Relaxed structures from a DFT study of the reaction Cr* + TiCl4(g) → [1 Ti in Cr's place, with 1 Cl adsorbed]* + CrCl3(g) at a top Cr atom (originally bonded to 5 O) on bare Cr2O3(01-12)

They can include metastable forms and reference structures, such as a clean host or a free molecule. Learned potentials proposed many of the starting structures, and made any amorphous part.

A slab (ClCr59O90Ti, net moment 3 μB), relaxed in r2SCAN+rVV10 with the first 40 atoms held:
151
Lattice="11.2224 0 0 0.7753 11.764 0 0 0 30" pbc="T T F"
O 6.699 0.381 6.001
O 8.781 2.297 6
O 2.366 2.734 6.001
O 4.447 4.649 6.001
O 9.254 5.087 6.001
O 11.336 7.002 6
O 4.92 7.439 6.001
O 7.002 9.354 6
O 11.809 9.793 6
O 2.668 11.708 6
Cr 8.528 0.431 6.454
Cr 0.94 1.505 6.454
Cr 4.194 2.784 6.455
Cr 7.828 3.858 6.454
Cr 11.083 5.137 6.454
Cr 3.494 6.21 6.454
Cr 6.749 7.489 6.454
Cr 10.383 8.564 6.454
Cr 2.415 9.842 6.454
Cr 6.048 10.916 6.454
O 10.481 0.625 7.013
O 4.371 0.895 7.015
O 6.147 2.977 7.014
O 11.26 3.249 7.014
O 1.813 5.33 7.013
O 6.926 5.601 7.015
O 8.702 7.683 7.013
O 2.592 7.954 7.014
O 4.368 10.035 7.013
O 9.481 10.307 7.014
Cr 6.224 1.165 7.738
Cr 9.699 2.325 7.737
Cr 1.89 3.519 7.738
Cr 5.364 4.678 7.737
Cr 8.779 5.871 7.738
Cr 1.031 7.031 7.737
Cr 4.445 8.223 7.737
Cr 7.92 9.383 7.737
Cr 11.334 10.577 7.737
Cr 3.585 11.736 7.737
O 8.145 1.103 8.206
O 1.711 1.55 8.207
O 3.811 3.455 8.207
O 8.6 3.902 8.206
O 10.7 5.808 8.207
O 4.265 6.255 8.207
O 6.366 8.161 8.206
O 11.155 8.609 8.206
O 2.032 10.514 8.207
O 6.82 10.96 8.207
O 5.559 1.512 9.574
O 10.354 1.957 9.572
O 1.227 3.869 9.575
O 6.02 4.309 9.571
O 8.113 6.218 9.573
O 1.683 6.668 9.574
O 3.779 8.573 9.573
O 8.574 9.015 9.572
O 10.668 10.925 9.573
O 4.239 11.369 9.574
Cr 8.822 0.728 10.002
Cr 1.029 1.915 10.004
Cr 4.488 3.08 10.003
Cr 7.917 4.264 10.002
Cr 11.38 5.44 10.005
Cr 3.577 6.62 10.005
Cr 7.041 7.785 10.002
Cr 10.472 8.969 10.001
Cr 2.708 10.139 10.004
Cr 6.136 11.323 10.004
O 1.126 0.087 10.692
O 2.902 2.168 10.694
O 8.015 2.437 10.692
O 9.792 4.521 10.69
O 3.682 4.791 10.691
O 5.456 6.873 10.692
O 10.566 7.145 10.692
O 1.121 9.231 10.693
O 6.235 9.496 10.691
O 8.012 11.577 10.69
Cr 3 0.339 11.383
Cr 6.428 1.523 11.38
Cr 9.891 2.694 11.377
Cr 2.097 3.881 11.382
Cr 5.556 5.045 11.378
Cr 8.984 6.231 11.379
Cr 1.212 7.41 11.403
Cr 4.647 8.583 11.383
Cr 8.108 9.749 11.378
Cr 11.539 10.939 11.377
O 4.897 0.293 11.812
O 9.691 0.739 11.808
O 0.566 2.651 11.81
O 5.359 3.09 11.807
O 7.454 4.999 11.809
O 1.029 5.45 11.814
O 3.118 7.355 11.811
O 7.911 7.797 11.808
O 10.009 9.702 11.81
O 3.574 10.15 11.814
O 2.316 0.697 13.18
O 7.104 1.144 13.177
O 9.209 3.051 13.174
O 2.775 3.509 13.18
O 4.878 5.405 13.174
O 9.669 5.858 13.173
O 0.564 7.764 13.196
O 5.321 8.216 13.179
O 7.425 10.113 13.174
O 0.989 10.564 13.179
Cr 9.022 1.082 13.644
Cr 1.226 2.291 13.647
Cr 4.696 3.436 13.645
Cr 8.112 4.625 13.637
Cr 11.603 5.834 13.634
Cr 3.769 6.979 13.647
Cr 7.242 8.148 13.641
Cr 10.679 9.31 13.616
Cr 2.909 10.487 13.652
Cr 6.321 11.685 13.651
O 10.884 1.356 14.356
O 4.769 1.623 14.373
O 6.555 3.701 14.36
O 0.44 3.997 14.367
O 2.209 6.075 14.389
O 7.338 6.332 14.361
O 9.107 8.413 14.362
O 2.961 8.654 14.392
O 4.756 10.761 14.379
O 9.885 11.028 14.365
Cr 3.086 0.748 14.934
Cr 6.726 1.817 14.93
Cr 9.986 3.107 14.925
Cr 2.395 4.186 14.937
Cr 5.655 5.444 14.926
Cr 9.261 6.522 14.915
Cr 4.934 8.869 14.944
Cr 8.198 10.157 14.926
Cr 11.823 11.266 14.916
Ti 1.35 7.81 15.307
O 8.559 1.871 15.377
O 2.137 2.314 15.38
O 4.229 4.221 15.376
O 9.029 4.664 15.377
O 11.109 6.615 15.385
O 4.717 7.002 15.36
O 6.771 8.927 15.376
O 11.617 9.355 15.377
O 2.421 11.292 15.376
O 7.246 11.716 15.382
Cl 2.202 7.628 17.371

A slab (ClCr59O90Ti, net moment 3 μB), relaxed in r2SCAN+rVV10 with the first 40 atoms held:
151
Lattice="11.2224 0 0 0.7753 11.764 0 0 0 30" pbc="T T F"
O 6.699 0.381 6.001
O 8.781 2.297 6
O 2.366 2.734 6.001
O 4.447 4.649 6.001
O 9.254 5.087 6.001
O 11.336 7.002 6
O 4.92 7.439 6.001
O 7.002 9.354 6
O 11.809 9.793 6
O 2.668 11.708 6
Cr 8.528 0.431 6.454
Cr 0.94 1.505 6.454
Cr 4.194 2.784 6.455
Cr 7.828 3.858 6.454
Cr 11.083 5.137 6.454
Cr 3.494 6.21 6.454
Cr 6.749 7.489 6.454
Cr 10.383 8.564 6.454
Cr 2.415 9.842 6.454
Cr 6.048 10.916 6.454
O 10.481 0.625 7.013
O 4.371 0.895 7.015
O 6.147 2.977 7.014
O 11.26 3.249 7.014
O 1.813 5.33 7.013
O 6.926 5.601 7.015
O 8.702 7.683 7.013
O 2.592 7.954 7.014
O 4.368 10.035 7.013
O 9.481 10.307 7.014
Cr 6.224 1.165 7.738
Cr 9.699 2.325 7.737
Cr 1.89 3.519 7.738
Cr 5.364 4.678 7.737
Cr 8.779 5.871 7.738
Cr 1.031 7.031 7.737
Cr 4.445 8.223 7.737
Cr 7.92 9.383 7.737
Cr 11.334 10.577 7.737
Cr 3.585 11.736 7.737
O 8.145 1.104 8.205
O 1.712 1.55 8.206
O 3.811 3.456 8.207
O 8.601 3.903 8.207
O 10.7 5.808 8.207
O 4.265 6.255 8.208
O 6.365 8.16 8.206
O 11.153 8.608 8.207
O 2.032 10.513 8.207
O 6.821 10.96 8.204
O 5.559 1.513 9.57
O 10.353 1.958 9.57
O 1.227 3.866 9.573
O 6.021 4.31 9.572
O 8.118 6.22 9.577
O 1.686 6.662 9.576
O 3.78 8.57 9.575
O 8.57 9.02 9.572
O 10.67 10.925 9.572
O 4.237 11.365 9.573
Cr 8.819 0.727 10.001
Cr 1.028 1.911 10.002
Cr 4.492 3.079 10.003
Cr 7.918 4.265 10.005
Cr 11.373 5.429 10
Cr 3.587 6.619 10.008
Cr 7.046 7.79 10.006
Cr 10.463 8.973 9.999
Cr 2.709 10.137 10.006
Cr 6.135 11.323 10.003
O 1.127 0.085 10.691
O 2.904 2.164 10.689
O 8.016 2.438 10.693
O 9.793 4.521 10.694
O 3.684 4.79 10.694
O 5.458 6.873 10.694
O 10.571 7.145 10.691
O 1.12 9.225 10.691
O 6.228 9.495 10.692
O 8.009 11.58 10.692
Cr 3.006 0.335 11.383
Cr 6.427 1.52 11.383
Cr 9.891 2.693 11.378
Cr 2.101 3.871 11.377
Cr 5.562 5.045 11.38
Cr 8.983 6.234 11.385
Cr 1.221 7.399 11.364
Cr 4.649 8.584 11.388
Cr 8.088 9.759 11.401
Cr 11.54 10.945 11.378
O 4.899 0.286 11.802
O 9.691 0.742 11.803
O 0.568 2.645 11.81
O 5.361 3.092 11.807
O 7.458 5.001 11.812
O 1.025 5.441 11.81
O 3.116 7.35 11.82
O 7.914 7.8 11.808
O 9.999 9.72 11.804
O 3.57 10.147 11.819
O 2.325 0.689 13.183
O 7.104 1.149 13.176
O 9.21 3.058 13.175
O 2.781 3.493 13.171
O 4.892 5.404 13.179
O 9.674 5.856 13.188
O 0.536 7.774 13.182
O 5.323 8.21 13.182
O 7.441 10.109 13.195
O 0.979 10.588 13.19
Cr 9.014 1.086 13.635
Cr 1.229 2.272 13.644
Cr 4.706 3.429 13.647
Cr 8.11 4.629 13.649
Cr 11.585 5.752 13.625
Cr 10.617 9.378 13.606
Cr 3.802 6.967 13.65
Cr 7.263 8.184 13.656
Cr 2.908 10.503 13.663
Cr 6.344 11.659 13.651
O 9.883 11.042 14.342
O 10.88 1.36 14.359
O 4.767 1.622 14.364
O 6.555 3.705 14.368
O 0.443 3.973 14.367
O 2.219 6.059 14.376
O 7.346 6.337 14.37
O 9.122 8.402 14.354
O 2.968 8.646 14.416
O 4.755 10.755 14.379
Cr 3.103 0.742 14.939
Cr 6.716 1.802 14.942
Cr 9.967 3.095 14.936
Cr 2.409 4.165 14.923
Cr 5.666 5.444 14.936
Cr 9.261 6.533 14.942
Ti 1.257 7.84 14.935
Cr 4.965 8.873 14.946
Cr 11.794 11.281 14.945
Cr 8.257 10.151 15.133
O 8.555 1.864 15.369
O 2.144 2.308 15.376
O 4.23 4.219 15.379
O 9.026 4.662 15.387
O 11.143 6.577 15.384
O 4.702 6.999 15.38
O 6.765 8.899 15.387
O 11.655 9.36 15.359
O 2.417 11.295 15.379
O 7.212 11.725 15.371
Cl 9.143 10.048 17.202

A slab (ClCr59O90Ti, net moment 3 μB), relaxed in r2SCAN+rVV10 with the first 40 atoms held:
151
Lattice="11.2224 0 0 0.7753 11.764 0 0 0 30" pbc="T T F"
O 6.699 0.381 6.001
O 8.781 2.297 6
O 2.366 2.734 6.001
O 4.447 4.649 6.001
O 9.254 5.087 6.001
O 11.336 7.002 6
O 4.92 7.439 6.001
O 7.002 9.354 6
O 11.809 9.793 6
O 2.668 11.708 6
Cr 8.528 0.431 6.454
Cr 0.94 1.505 6.454
Cr 4.194 2.784 6.455
Cr 7.828 3.858 6.454
Cr 11.083 5.137 6.454
Cr 3.494 6.21 6.454
Cr 6.749 7.489 6.454
Cr 10.383 8.564 6.454
Cr 2.415 9.842 6.454
Cr 6.048 10.916 6.454
O 10.481 0.625 7.013
O 4.371 0.895 7.015
O 6.147 2.977 7.014
O 11.26 3.249 7.014
O 1.813 5.33 7.013
O 6.926 5.601 7.015
O 8.702 7.683 7.013
O 2.592 7.954 7.014
O 4.368 10.035 7.013
O 9.481 10.307 7.014
Cr 6.224 1.165 7.738
Cr 9.699 2.325 7.737
Cr 1.89 3.519 7.738
Cr 5.364 4.678 7.737
Cr 8.779 5.871 7.738
Cr 1.031 7.031 7.737
Cr 4.445 8.223 7.737
Cr 7.92 9.383 7.737
Cr 11.334 10.577 7.737
Cr 3.585 11.736 7.737
O 8.145 1.103 8.205
O 1.711 1.55 8.206
O 3.811 3.456 8.208
O 8.601 3.903 8.206
O 10.7 5.809 8.205
O 4.265 6.255 8.207
O 6.366 8.16 8.206
O 11.154 8.608 8.207
O 2.032 10.513 8.207
O 6.82 10.96 8.206
O 5.559 1.513 9.573
O 10.353 1.956 9.571
O 1.226 3.865 9.572
O 6.019 4.311 9.573
O 8.119 6.218 9.574
O 1.685 6.662 9.577
O 3.778 8.57 9.573
O 8.572 9.017 9.571
O 10.669 10.924 9.572
O 4.238 11.366 9.574
Cr 8.82 0.729 10.002
Cr 1.027 1.912 10.002
Cr 4.491 3.081 10.006
Cr 7.918 4.269 10.006
Cr 11.372 5.428 10
Cr 3.585 6.616 10.007
Cr 7.046 7.78 10.003
Cr 10.467 8.969 9.998
Cr 2.709 10.137 10.004
Cr 6.136 11.323 10.004
O 1.127 0.084 10.69
O 2.903 2.165 10.69
O 8.015 2.437 10.692
O 9.794 4.516 10.691
O 3.683 4.791 10.696
O 5.456 6.872 10.693
O 10.572 7.145 10.692
O 1.12 9.225 10.689
O 6.232 9.494 10.691
O 8.01 11.578 10.69
Cr 3.003 0.337 11.381
Cr 6.429 1.525 11.383
Cr 9.89 2.692 11.382
Cr 2.098 3.874 11.379
Cr 5.564 5.045 11.386
Cr 8.993 6.223 11.404
Cr 1.217 7.397 11.367
Cr 4.647 8.58 11.382
Cr 8.098 9.751 11.382
Cr 11.539 10.943 11.374
O 4.897 0.292 11.81
O 9.69 0.737 11.806
O 0.567 2.645 11.808
O 5.362 3.092 11.81
O 7.458 5.001 11.81
O 1.017 5.441 11.806
O 3.114 7.349 11.816
O 7.914 7.797 11.804
O 10 9.719 11.805
O 3.572 10.146 11.817
O 2.32 0.692 13.18
O 7.102 1.15 13.181
O 9.215 3.05 13.178
O 2.78 3.5 13.172
O 4.895 5.406 13.188
O 9.66 5.864 13.196
O 0.525 7.78 13.184
O 5.322 8.204 13.174
O 7.431 10.119 13.179
O 0.98 10.571 13.183
Cr 9.018 1.091 13.641
Cr 1.226 2.281 13.641
Cr 11.548 5.756 13.621
Cr 3.792 6.965 13.65
Cr 7.255 8.137 13.643
Cr 10.614 9.367 13.61
Cr 4.707 3.441 13.655
Cr 8.133 4.652 13.656
Cr 2.909 10.5 13.655
Cr 6.328 11.686 13.653
O 9.1 8.425 14.347
O 10.886 1.348 14.352
O 4.768 1.626 14.374
O 6.556 3.706 14.372
O 0.439 3.975 14.364
O 2.213 6.068 14.373
O 7.332 6.332 14.372
O 2.959 8.651 14.411
O 4.753 10.764 14.371
O 9.875 11.038 14.375
Cr 3.094 0.752 14.935
Cr 6.724 1.821 14.939
Cr 9.974 3.1 14.94
Cr 2.401 4.177 14.922
Ti 1.236 7.823 14.948
Cr 4.943 8.877 14.927
Cr 11.819 11.275 14.922
Cr 5.673 5.454 14.954
Cr 8.188 10.138 14.954
Cr 9.22 6.559 15.129
O 8.558 1.856 15.377
O 2.139 2.312 15.376
O 4.224 4.223 15.382
O 9.017 4.63 15.384
O 11.162 6.572 15.384
O 4.697 7.01 15.376
O 6.746 8.939 15.352
O 11.62 9.362 15.383
O 2.42 11.295 15.379
O 7.236 11.716 15.384
Cl 8.72 7.208 17.217

A slab (ClCr59O90Ti, net moment 3 μB), relaxed in r2SCAN+rVV10 with the first 40 atoms held:
151
Lattice="11.2224 0 0 0.7753 11.764 0 0 0 30" pbc="T T F"
O 6.699 0.381 6.001
O 8.781 2.297 6
O 2.366 2.734 6.001
O 4.447 4.649 6.001
O 9.254 5.087 6.001
O 11.336 7.002 6
O 4.92 7.439 6.001
O 7.002 9.354 6
O 11.809 9.793 6
O 2.668 11.708 6
Cr 8.528 0.431 6.454
Cr 0.94 1.505 6.454
Cr 4.194 2.784 6.455
Cr 7.828 3.858 6.454
Cr 11.083 5.137 6.454
Cr 3.494 6.21 6.454
Cr 6.749 7.489 6.454
Cr 10.383 8.564 6.454
Cr 2.415 9.842 6.454
Cr 6.048 10.916 6.454
O 10.481 0.625 7.013
O 4.371 0.895 7.015
O 6.147 2.977 7.014
O 11.26 3.249 7.014
O 1.813 5.33 7.013
O 6.926 5.601 7.015
O 8.702 7.683 7.013
O 2.592 7.954 7.014
O 4.368 10.035 7.013
O 9.481 10.307 7.014
Cr 6.224 1.165 7.738
Cr 9.699 2.325 7.737
Cr 1.89 3.519 7.738
Cr 5.364 4.678 7.737
Cr 8.779 5.871 7.738
Cr 1.031 7.031 7.737
Cr 4.445 8.223 7.737
Cr 7.92 9.383 7.737
Cr 11.334 10.577 7.737
Cr 3.585 11.736 7.737
O 8.145 1.103 8.206
O 1.712 1.55 8.206
O 3.811 3.456 8.207
O 8.6 3.903 8.207
O 10.7 5.808 8.208
O 4.265 6.255 8.209
O 6.366 8.159 8.208
O 11.153 8.608 8.208
O 2.032 10.513 8.206
O 6.821 10.96 8.206
O 5.559 1.51 9.57
O 10.352 1.956 9.57
O 1.225 3.866 9.572
O 6.021 4.308 9.572
O 8.116 6.218 9.578
O 1.686 6.663 9.579
O 3.781 8.568 9.576
O 8.572 9.018 9.576
O 10.672 10.923 9.573
O 4.238 11.365 9.571
Cr 8.824 0.724 10.002
Cr 1.026 1.91 10.001
Cr 4.49 3.077 10.002
Cr 7.918 4.262 10.004
Cr 11.375 5.43 10.002
Cr 3.585 6.617 10.009
Cr 7.043 7.786 10.006
Cr 10.471 8.977 10.002
Cr 2.709 10.136 10.004
Cr 6.134 11.322 10.002
O 1.128 0.084 10.692
O 2.903 2.164 10.69
O 8.016 2.437 10.693
O 9.792 4.521 10.693
O 3.685 4.789 10.694
O 5.458 6.871 10.695
O 10.57 7.146 10.693
O 1.121 9.221 10.691
O 6.233 9.494 10.696
O 8.01 11.576 10.69
Cr 2.999 0.333 11.382
Cr 6.428 1.521 11.379
Cr 9.891 2.69 11.381
Cr 2.099 3.87 11.376
Cr 5.561 5.042 11.378
Cr 8.985 6.231 11.382
Cr 1.22 7.4 11.369
Cr 4.646 8.584 11.386
Cr 8.102 9.753 11.385
Cr 11.551 10.939 11.398
O 4.896 0.29 11.805
O 9.691 0.74 11.802
O 0.567 2.645 11.806
O 5.36 3.09 11.805
O 7.459 4.998 11.811
O 1.025 5.442 11.813
O 3.116 7.349 11.823
O 7.915 7.798 11.814
O 10.001 9.721 11.814
O 3.566 10.143 11.809
O 2.316 0.69 13.179
O 7.095 1.147 13.172
O 9.22 3.061 13.178
O 2.778 3.495 13.169
O 4.888 5.406 13.178
O 9.677 5.855 13.182
O 0.54 7.783 13.19
O 5.326 8.205 13.183
O 7.427 10.112 13.188
O 0.964 10.589 13.202
Cr 9.021 1.086 13.639
Cr 1.217 2.266 13.641
Cr 4.696 3.432 13.64
Cr 8.117 4.621 13.646
Cr 11.59 5.754 13.631
Cr 10.645 9.412 13.624
Cr 6.315 11.687 13.646
Cr 3.793 6.964 13.655
Cr 7.255 8.153 13.654
Cr 2.872 10.507 13.655
O 10.869 1.365 14.344
O 4.757 1.625 14.36
O 6.55 3.709 14.359
O 0.443 3.975 14.37
O 2.217 6.058 14.385
O 7.346 6.335 14.373
O 9.114 8.421 14.376
O 2.967 8.645 14.423
O 4.753 10.753 14.366
O 9.858 11.044 14.374
Cr 3.085 0.735 14.943
Cr 6.707 1.824 14.925
Cr 2.401 4.158 14.924
Cr 5.658 5.441 14.934
Cr 9.266 6.518 14.933
Ti 1.25 7.856 14.942
Cr 4.952 8.88 14.936
Cr 9.98 3.074 14.953
Cr 8.196 10.175 14.952
Cr 11.777 11.335 15.136
O 8.523 1.887 15.344
O 2.136 2.304 15.37
O 4.23 4.216 15.376
O 9.028 4.663 15.383
O 11.139 6.575 15.386
O 4.706 7.004 15.383
O 6.77 8.926 15.388
O 11.621 9.345 15.401
O 2.444 11.273 15.366
O 7.223 11.723 15.378
Cl 10.479 0.182 17.225
